Relaxed structures from a DFT study of Si on Al's site at the antiphase boundary on (110) in RuAl (Pm-3m)

They can include metastable forms and reference structures, such as a clean host or a free molecule. Learned potentials proposed many of the starting structures, and made any amorphous part.

A guest at one site (Al65Ru66Si), relaxed in r2SCAN:
132
Lattice="0 8.4377 0 -8.9495 0 0 -1.4916 0.5593 23.3739" pbc="T T T"
Ru -8.939 1.808 0.948
Ru -5.957 1.808 0.948
Ru -2.973 1.807 0.948
Al -7.449 3.918 0.946
Al -4.466 3.919 0.945
Al -1.483 3.918 0.945
Ru -8.939 6.026 0.948
Ru -5.957 6.026 0.948
Ru -2.973 6.027 0.948
Al -7.449 8.137 0.947
Al -4.467 8.137 0.947
Al -1.481 8.137 0.946
Al -7.448 1.807 3.062
Al -4.464 1.807 3.06
Al -1.482 1.807 3.06
Ru -8.94 3.915 3.053
Ru -5.955 3.915 3.053
Ru -2.972 3.915 3.053
Al -7.448 6.025 3.062
Al -4.464 6.026 3.06
Al -1.482 6.026 3.06
Ru -8.938 8.134 3.056
Ru -5.957 8.134 3.056
Ru -2.972 8.135 3.052
Ru -8.943 1.804 5.167
Ru -5.954 1.804 5.167
Ru -2.973 1.804 5.168
Al -7.449 3.912 5.165
Al -4.463 3.912 5.169
Al -1.484 3.912 5.169
Ru -8.943 6.026 5.166
Ru -5.954 6.026 5.166
Ru -2.973 6.025 5.166
Al -7.448 8.131 5.174
Al -4.465 8.131 5.165
Al -1.481 8.131 5.165
Al -7.449 1.805 7.238
Al -7.449 5.99 7.239
Al -4.469 1.787 7.263
Al -1.479 1.787 7.263
Ru -8.941 3.9 7.293
Ru -5.958 3.9 7.293
Ru -2.974 3.898 7.293
Al -4.464 6.01 7.259
Al -1.485 6.01 7.259
Ru -8.922 8.117 7.319
Ru -5.977 8.117 7.32
Ru -2.974 8.123 7.282
Si -7.447 8.135 9.248
Al -7.448 3.933 9.332
Al -4.481 3.931 9.326
Al -1.463 3.931 9.326
Al -4.436 8.152 9.329
Al -1.507 8.152 9.328
Ru -8.9 1.744 9.478
Ru -5.992 1.746 9.479
Ru -2.972 1.819 9.479
Ru -2.972 6.024 9.477
Ru -8.921 6.069 9.466
Ru -5.97 6.069 9.467
Ru -7.456 2.395 11.58
Ru -4.478 2.379 11.563
Ru -1.483 2.38 11.563
Ru -7.455 6.618 11.557
Ru -4.471 6.596 11.568
Ru -1.49 6.596 11.568
Al -8.943 4.485 11.73
Al -5.966 4.485 11.73
Al -2.98 4.467 11.728
Al -8.947 8.696 11.724
Al -5.964 8.695 11.723
Al -2.98 8.696 11.74
Al -8.946 2.403 13.79
Al -5.96 2.403 13.79
Al -2.978 2.399 13.784
Ru -7.453 4.515 13.764
Ru -4.469 4.508 13.764
Ru -1.487 4.509 13.764
Al -8.942 6.62 13.786
Al -5.963 6.62 13.786
Al -2.978 6.619 13.789
Ru -7.453 8.73 13.759
Ru -4.472 8.726 13.767
Ru -1.485 8.726 13.767
Ru -7.454 2.386 15.885
Ru -4.469 2.386 15.884
Ru -1.489 2.386 15.884
Al -8.944 4.498 15.883
Al -5.963 4.498 15.883
Al -2.979 4.499 15.883
Ru -7.454 6.608 15.885
Ru -4.472 6.605 15.884
Ru -1.486 6.605 15.884
Al -8.944 8.718 15.884
Al -5.963 8.718 15.884
Al -2.979 8.716 15.884
Al -8.946 2.385 17.99
Al -5.962 2.384 17.99
Al -2.979 2.384 17.991
Ru -7.454 4.494 17.996
Ru -4.471 4.494 17.997
Ru -1.488 4.494 17.997
Al -8.945 6.603 17.991
Al -5.962 6.603 17.991
Al -2.979 6.603 17.989
Ru -7.454 8.713 17.998
Ru -4.471 8.713 17.998
Ru -1.488 8.713 17.998
Ru -7.454 2.384 20.103
Ru -4.471 2.384 20.103
Ru -1.487 2.383 20.103
Al -8.944 4.492 20.105
Al -5.961 4.492 20.105
Al -2.978 4.491 20.105
Ru -7.453 6.602 20.103
Ru -4.47 6.602 20.103
Ru -1.488 6.602 20.103
Al -8.944 8.71 20.106
Al -5.961 8.71 20.107
Al -2.978 8.711 20.106
Al -8.942 2.376 22.212
Al -5.959 2.375 22.212
Al -2.976 2.375 22.212
Ru -7.451 4.485 22.212
Ru -4.468 4.485 22.212
Ru -1.484 4.485 22.212
Al -8.943 6.594 22.212
Al -5.959 6.594 22.213
Al -2.976 6.594 22.212
Ru -7.451 8.704 22.213
Ru -4.468 8.704 22.214
Ru -1.484 8.704 22.213

A guest at one site (Al65Ru66Si), relaxed in r2SCAN:
132
Lattice="0 8.4377 0 -8.9495 0 0 -1.4916 0.5593 23.3739" pbc="T T T"
Al -7.449 3.924 0.948
Al -4.466 3.923 0.947
Al -1.483 3.923 0.947
Ru -2.973 6.031 0.95
Al -7.449 8.142 0.947
Al -4.465 8.142 0.946
Al -1.483 8.142 0.946
Ru -8.939 1.813 0.952
Ru -5.958 1.813 0.952
Ru -2.974 1.813 0.954
Ru -8.94 6.031 0.95
Ru -5.956 6.031 0.95
Al -7.448 1.816 3.071
Al -4.474 1.816 3.068
Al -1.472 1.816 3.068
Ru -8.941 3.923 3.055
Ru -5.953 3.923 3.054
Ru -2.973 3.923 3.057
Al -7.448 6.035 3.064
Al -4.464 6.035 3.064
Al -1.482 6.035 3.064
Ru -8.941 8.146 3.054
Ru -5.953 8.146 3.053
Ru -2.973 8.146 3.056
Al -7.448 3.95 5.144
Al -7.448 8.121 5.141
Ru -8.911 1.819 5.208
Ru -5.985 1.819 5.208
Ru -2.973 1.819 5.155
Al -4.471 3.921 5.171
Al -1.476 3.921 5.171
Ru -8.944 6.037 5.175
Ru -5.952 6.037 5.175
Ru -2.973 6.037 5.169
Al -4.47 8.149 5.17
Al -1.477 8.149 5.17
Si -7.449 1.809 7.237
Al -4.431 1.81 7.254
Al -1.517 1.81 7.255
Ru -8.911 3.873 7.288
Ru -5.988 3.872 7.288
Ru -2.974 3.929 7.282
Al -7.449 6.029 7.26
Al -4.48 6.029 7.26
Al -1.469 6.029 7.26
Ru -2.975 8.13 7.282
Ru -8.91 8.187 7.284
Ru -5.988 8.188 7.284
Al -7.447 3.978 9.348
Al -4.468 3.95 9.313
Al -1.476 3.95 9.313
Al -7.446 8.154 9.341
Al -4.467 8.176 9.314
Al -1.477 8.176 9.314
Ru -8.913 1.827 9.435
Ru -5.978 1.827 9.437
Ru -2.971 1.83 9.469
Ru -8.941 6.051 9.469
Ru -5.95 6.051 9.468
Ru -2.972 6.051 9.472
Ru -7.455 2.361 11.552
Ru -4.479 2.359 11.555
Ru -1.482 2.359 11.555
Ru -7.456 6.58 11.573
Ru -4.47 6.58 11.568
Ru -1.491 6.58 11.568
Al -8.949 4.459 11.734
Al -5.961 4.46 11.734
Al -2.979 4.453 11.727
Al -8.947 8.678 11.728
Al -5.962 8.678 11.729
Al -2.98 8.678 11.728
Al -8.943 2.38 13.783
Al -5.962 2.38 13.783
Al -2.978 2.379 13.78
Ru -7.453 4.489 13.766
Ru -4.468 4.487 13.764
Ru -1.487 4.487 13.765
Al -8.946 6.6 13.789
Al -5.96 6.599 13.79
Al -2.978 6.6 13.789
Ru -7.453 8.708 13.764
Ru -4.47 8.708 13.764
Ru -1.486 8.708 13.765
Ru -7.454 2.372 15.883
Ru -4.47 2.372 15.882
Ru -1.488 2.372 15.883
Al -8.946 4.483 15.884
Al -5.961 4.483 15.884
Al -2.979 4.483 15.884
Ru -7.454 6.59 15.886
Ru -4.47 6.59 15.885
Ru -1.488 6.59 15.885
Al -8.945 8.702 15.884
Al -5.962 8.702 15.883
Al -2.979 8.702 15.883
Al -8.946 2.374 17.99
Al -5.962 2.374 17.99
Al -2.98 2.374 17.99
Ru -7.454 4.484 17.998
Ru -4.471 4.484 17.998
Ru -1.489 4.483 17.998
Al -8.946 6.593 17.991
Al -5.962 6.593 17.991
Al -2.979 6.593 17.991
Ru -7.454 8.703 17.998
Ru -4.471 8.703 17.998
Ru -1.488 8.703 17.998
Ru -7.453 2.377 20.104
Ru -4.471 2.377 20.105
Ru -1.488 2.378 20.104
Al -8.944 4.486 20.107
Al -5.961 4.486 20.107
Al -2.978 4.486 20.107
Ru -7.454 6.596 20.104
Ru -4.47 6.596 20.104
Ru -1.487 6.596 20.104
Al -8.944 8.705 20.106
Al -5.961 8.704 20.107
Al -2.978 8.704 20.106
Al -8.943 2.375 22.214
Al -5.96 2.375 22.216
Al -2.976 2.375 22.216
Ru -7.451 4.484 22.214
Ru -4.468 4.484 22.215
Ru -1.485 4.484 22.214
Al -8.943 6.594 22.214
Al -5.959 6.594 22.214
Al -2.976 6.594 22.214
Ru -7.451 8.703 22.213
Ru -4.468 8.704 22.214
Ru -1.484 8.703 22.213

A guest at one site (Al65Ru66Si), relaxed in r2SCAN:
132
Lattice="0 8.4377 0 -8.9495 0 0 -1.4916 0.5593 23.3739" pbc="T T T"
Ru -8.942 1.81 0.949
Ru -5.954 1.81 0.948
Al -7.449 3.923 0.949
Al -4.465 3.923 0.948
Al -1.484 3.923 0.948
Ru -8.942 6.033 0.949
Ru -5.954 6.034 0.948
Ru -2.973 1.81 0.953
Ru -2.973 6.034 0.953
Al -7.449 8.142 0.956
Al -4.476 8.142 0.956
Al -1.473 8.142 0.955
Al -7.447 1.844 3.034
Al -7.448 6.008 3.034
Ru -2.972 8.144 3.043
Al -4.471 1.81 3.065
Al -1.475 1.81 3.065
Ru -8.945 3.925 3.06
Ru -5.949 3.925 3.06
Ru -2.973 3.925 3.057
Al -4.471 6.041 3.065
Al -1.475 6.041 3.065
Ru -8.905 8.144 3.1
Ru -5.99 8.144 3.099
Ru -8.906 1.772 5.163
Ru -5.989 1.772 5.163
Ru -2.973 1.829 5.162
Al -7.448 3.924 5.163
Al -4.482 3.924 5.164
Al -1.465 3.925 5.164
Ru -2.973 6.025 5.162
Ru -8.906 6.082 5.162
Ru -5.989 6.082 5.162
Si -7.448 8.142 5.163
Al -4.427 8.144 5.161
Al -1.519 8.143 5.162
Al -4.469 1.806 7.249
Al -1.479 1.806 7.25
Al -1.478 6.031 7.25
Ru -8.915 8.139 7.236
Ru -5.982 8.139 7.236
Al -7.449 1.831 7.279
Ru -8.943 3.92 7.275
Ru -5.954 3.92 7.275
Ru -2.974 3.92 7.275
Al -7.449 6.006 7.28
Al -4.47 6.031 7.25
Ru -2.974 8.137 7.285
Al -7.447 3.95 9.317
Al -4.46 3.951 9.314
Al -1.484 3.951 9.314
Al -7.447 8.168 9.303
Al -4.474 8.169 9.306
Al -1.471 8.169 9.306
Ru -8.94 1.825 9.47
Ru -5.954 1.825 9.47
Ru -2.972 1.825 9.472
Ru -8.939 6.05 9.47
Ru -5.954 6.049 9.47
Ru -2.972 6.053 9.473
Ru -7.455 2.362 11.569
Ru -4.471 2.361 11.569
Ru -1.49 2.361 11.57
Ru -7.455 6.579 11.57
Ru -4.471 6.579 11.57
Ru -1.49 6.579 11.571
Al -8.947 4.458 11.729
Al -5.962 4.458 11.729
Al -2.98 4.457 11.731
Al -8.946 8.675 11.727
Al -5.964 8.675 11.727
Al -2.98 8.675 11.726
Al -8.945 2.382 13.79
Al -5.962 2.382 13.79
Al -2.979 2.382 13.79
Ru -7.453 4.49 13.766
Ru -4.47 4.49 13.767
Ru -1.486 4.49 13.767
Al -8.944 6.601 13.791
Al -5.961 6.601 13.79
Al -2.979 6.601 13.791
Ru -7.453 8.709 13.766
Ru -4.47 8.709 13.765
Ru -1.487 8.709 13.765
Ru -7.454 2.373 15.887
Ru -4.471 2.373 15.887
Ru -1.488 2.373 15.887
Al -8.945 4.485 15.885
Al -5.962 4.485 15.885
Al -2.979 4.485 15.885
Ru -7.454 6.592 15.888
Ru -4.471 6.592 15.887
Ru -1.488 6.592 15.888
Al -8.946 8.704 15.885
Al -5.961 8.704 15.885
Al -2.98 8.704 15.885
Al -8.946 2.375 17.993
Al -5.962 2.375 17.993
Al -2.98 2.375 17.993
Ru -7.454 4.485 18
Ru -4.472 4.485 18
Ru -1.489 4.485 18
Al -8.946 6.594 17.993
Al -5.962 6.594 17.993
Al -2.98 6.594 17.993
Ru -7.455 8.704 18
Ru -4.472 8.704 18.001
Ru -1.489 8.704 18
Ru -7.454 2.379 20.105
Ru -4.47 2.378 20.106
Ru -1.487 2.379 20.105
Al -8.944 4.487 20.108
Al -5.961 4.486 20.108
Al -2.978 4.487 20.108
Ru -7.454 6.597 20.105
Ru -4.47 6.598 20.106
Ru -1.487 6.597 20.106
Al -8.944 8.705 20.109
Al -5.961 8.705 20.111
Al -2.978 8.705 20.111
Al -8.942 2.376 22.215
Al -5.958 2.375 22.214
Al -2.977 2.375 22.215
Ru -7.45 4.484 22.215
Ru -4.467 4.484 22.215
Ru -1.485 4.484 22.215
Al -8.942 6.593 22.215
Al -5.958 6.594 22.214
Al -2.977 6.594 22.215
Ru -7.452 8.703 22.218
Ru -4.468 8.703 22.221
Ru -1.483 8.703 22.218

A guest at one site (Al65Ru66Si), relaxed in r2SCAN:
132
Lattice="0 8.4377 0 -8.9495 0 0 -1.4916 0.5593 23.3739" pbc="T T T"
Ru -8.906 1.768 0.946
Ru -5.991 1.768 0.947
Ru -2.973 1.825 0.947
Al -7.449 3.924 0.944
Al -4.484 3.923 0.943
Al -1.466 3.924 0.943
Ru -2.974 6.019 0.947
Ru -8.906 6.077 0.946
Ru -5.99 6.077 0.947
Si -7.449 8.143 0.941
Al -4.428 8.143 0.944
Al -1.521 8.142 0.945
Ru -8.946 3.924 3.043
Ru -5.95 3.924 3.043
Ru -2.973 3.924 3.044
Ru -8.903 8.143 3
Ru -5.991 8.143 3
Al -7.448 1.844 3.083
Al -4.471 1.81 3.051
Al -1.476 1.809 3.05
Al -7.448 6.006 3.082
Al -4.471 6.04 3.051
Al -1.475 6.041 3.05
Ru -2.973 8.143 3.057
Ru -8.943 1.814 5.16
Ru -5.953 1.814 5.16
Ru -2.973 1.815 5.155
Al -7.449 3.924 5.16
Al -4.464 3.924 5.16
Al -1.483 3.924 5.161
Ru -8.943 6.039 5.16
Ru -5.954 6.039 5.16
Ru -2.973 6.038 5.155
Al -7.449 8.143 5.152
Al -4.475 8.143 5.152
Al -1.473 8.143 5.151
Al -7.449 1.808 7.254
Al -4.465 1.808 7.255
Al -1.485 1.808 7.255
Ru -8.941 3.919 7.278
Ru -5.958 3.919 7.278
Ru -2.975 3.919 7.279
Al -7.449 6.026 7.255
Al -4.465 6.027 7.255
Al -1.484 6.027 7.255
Ru -8.941 8.138 7.276
Ru -5.958 8.137 7.276
Ru -2.975 8.137 7.273
Al -7.447 3.95 9.315
Al -4.465 3.95 9.315
Al -1.481 3.95 9.315
Al -7.447 8.169 9.314
Al -4.464 8.169 9.313
Al -1.482 8.169 9.313
Ru -8.939 1.828 9.475
Ru -5.955 1.828 9.475
Ru -2.972 1.828 9.474
Ru -8.939 6.047 9.475
Ru -5.955 6.047 9.475
Ru -2.972 6.047 9.475
Ru -7.455 2.362 11.573
Ru -4.471 2.362 11.573
Ru -1.489 2.362 11.573
Ru -7.455 6.581 11.573
Ru -4.471 6.581 11.573
Ru -1.488 6.581 11.573
Al -8.946 4.458 11.731
Al -5.962 4.459 11.731
Al -2.979 4.459 11.731
Al -8.946 8.677 11.732
Al -5.962 8.677 11.732
Al -2.98 8.677 11.731
Al -8.944 2.382 13.792
Al -5.961 2.383 13.793
Al -2.978 2.383 13.793
Ru -7.453 4.49 13.769
Ru -4.469 4.491 13.769
Ru -1.486 4.491 13.769
Al -8.944 6.601 13.793
Al -5.961 6.601 13.793
Al -2.978 6.601 13.793
Ru -7.452 8.709 13.77
Ru -4.469 8.709 13.77
Ru -1.487 8.709 13.77
Ru -7.454 2.374 15.889
Ru -4.47 2.373 15.89
Ru -1.487 2.374 15.89
Al -8.945 4.485 15.888
Al -5.961 4.485 15.888
Al -2.978 4.485 15.888
Ru -7.454 6.592 15.889
Ru -4.47 6.593 15.89
Ru -1.487 6.592 15.89
Al -8.945 8.704 15.889
Al -5.962 8.704 15.891
Al -2.978 8.704 15.891
Al -8.945 2.376 17.996
Al -5.961 2.375 17.994
Al -2.98 2.375 17.995
Ru -7.453 4.485 18.002
Ru -4.471 4.485 18.001
Ru -1.488 4.485 18.002
Al -8.945 6.593 17.995
Al -5.961 6.594 17.994
Al -2.98 6.594 17.995
Ru -7.455 8.704 18.006
Ru -4.471 8.704 18.007
Ru -1.487 8.704 18.005
Ru -7.45 2.375 20.105
Ru -4.47 2.376 20.11
Ru -1.49 2.376 20.106
Al -8.944 4.486 20.109
Al -5.96 4.486 20.11
Al -2.979 4.486 20.11
Ru -7.45 6.6 20.106
Ru -4.47 6.6 20.11
Ru -1.49 6.599 20.106
Al -8.944 8.705 20.12
Al -5.97 8.705 20.119
Al -2.969 8.705 20.118
Al -8.942 2.401 22.187
Al -5.965 2.37 22.219
Al -2.971 2.37 22.219
Ru -7.446 4.484 22.219
Ru -4.468 4.485 22.218
Ru -1.489 4.484 22.22
Al -8.942 6.568 22.188
Al -5.965 6.599 22.219
Al -2.97 6.599 22.219
Ru -4.467 8.703 22.207
Ru -7.484 8.703 22.261
Ru -1.453 8.703 22.261

A guest at one site (Al65Ru66Si), relaxed in r2SCAN:
132
Lattice="0 8.4377 0 -8.9495 0 0 -1.4916 0.5593 23.3739" pbc="T T T"
Ru -8.906 1.813 0.895
Ru -5.99 1.813 0.896
Al -4.472 3.918 0.937
Al -1.477 3.918 0.936
Ru -8.946 6.032 0.938
Ru -5.951 6.032 0.938
Ru -2.974 6.031 0.94
Al -4.472 8.148 0.937
Al -1.477 8.148 0.936
Ru -2.974 1.813 0.953
Al -7.449 3.95 0.968
Al -7.45 8.115 0.969
Al -7.448 1.816 3.044
Al -4.474 1.816 3.045
Al -1.472 1.816 3.045
Ru -8.942 3.922 3.049
Ru -5.953 3.922 3.049
Ru -2.973 3.922 3.045
Ru -8.943 8.147 3.049
Ru -5.953 8.147 3.049
Ru -2.972 8.146 3.045
Al -7.448 6.035 3.053
Al -4.464 6.035 3.054
Al -1.483 6.035 3.054
Ru -8.939 1.818 5.155
Ru -5.958 1.818 5.155
Ru -2.973 1.818 5.153
Al -7.449 3.926 5.161
Al -4.465 3.925 5.162
Al -1.483 3.925 5.162
Ru -8.94 6.037 5.158
Ru -5.956 6.037 5.158
Ru -2.974 6.037 5.159
Al -7.449 8.143 5.161
Al -4.465 8.144 5.162
Al -1.483 8.144 5.162
Al -7.45 1.808 7.255
Al -4.466 1.808 7.253
Al -1.483 1.808 7.253
Ru -8.941 3.919 7.28
Ru -5.958 3.919 7.28
Ru -2.975 3.919 7.279
Al -7.449 6.027 7.254
Al -4.467 6.027 7.255
Al -1.483 6.027 7.255
Ru -8.941 8.138 7.28
Ru -5.958 8.138 7.28
Ru -2.975 8.139 7.28
Al -7.448 3.951 9.317
Al -4.465 3.951 9.318
Al -1.481 3.951 9.318
Al -7.448 8.17 9.317
Al -4.465 8.17 9.317
Al -1.481 8.17 9.317
Ru -8.939 1.829 9.476
Ru -5.955 1.829 9.476
Ru -2.972 1.829 9.475
Ru -8.938 6.047 9.476
Ru -5.955 6.048 9.476
Ru -2.972 6.048 9.475
Ru -7.454 2.361 11.574
Ru -4.472 2.362 11.574
Ru -1.488 2.361 11.574
Ru -7.455 6.581 11.574
Ru -4.471 6.58 11.574
Ru -1.488 6.581 11.574
Al -8.946 4.458 11.732
Al -5.963 4.458 11.732
Al -2.979 4.458 11.733
Al -8.946 8.677 11.732
Al -5.962 8.677 11.732
Al -2.979 8.677 11.732
Al -8.944 2.382 13.795
Al -5.961 2.382 13.797
Al -2.978 2.382 13.797
Ru -7.452 4.49 13.77
Ru -4.469 4.489 13.77
Ru -1.486 4.49 13.77
Al -8.944 6.601 13.795
Al -5.961 6.601 13.795
Al -2.977 6.601 13.795
Ru -7.452 8.709 13.77
Ru -4.469 8.71 13.77
Ru -1.486 8.709 13.77
Ru -7.454 2.373 15.894
Ru -4.47 2.372 15.896
Ru -1.486 2.373 15.894
Al -8.944 4.485 15.889
Al -5.96 4.484 15.888
Al -2.979 4.484 15.888
Ru -7.453 6.591 15.892
Ru -4.47 6.592 15.891
Ru -1.487 6.591 15.892
Al -8.945 8.702 15.889
Al -5.961 8.703 15.888
Al -2.979 8.703 15.888
Al -8.945 2.375 18.006
Al -5.972 2.374 18.005
Al -2.969 2.374 18.004
Ru -7.451 4.482 18.001
Ru -4.471 4.482 18.005
Ru -1.491 4.482 18.001
Al -8.945 6.593 17.997
Al -5.961 6.593 17.996
Al -2.98 6.593 17.996
Ru -7.451 8.706 18.001
Ru -4.471 8.706 18.005
Ru -1.491 8.706 18.001
Ru -4.47 2.378 20.097
Al -8.944 4.513 20.081
Al -5.967 4.48 20.114
Al -2.972 4.48 20.113
Ru -7.448 6.597 20.112
Ru -4.47 6.597 20.11
Ru -1.493 6.596 20.112
Al -8.944 8.678 20.082
Al -5.967 8.71 20.113
Al -2.972 8.71 20.113
Ru -7.487 2.378 20.154
Ru -1.454 2.378 20.154
Si -8.942 2.375 22.212
Al -5.921 2.375 22.212
Al -3.015 2.375 22.212
Ru -7.484 4.439 22.212
Ru -1.451 4.439 22.211
Ru -4.468 4.497 22.212
Al -8.942 6.594 22.212
Al -5.976 6.594 22.212
Al -2.959 6.594 22.212
Ru -7.484 8.748 22.212
Ru -4.468 8.691 22.212
Ru -1.451 8.748 22.211
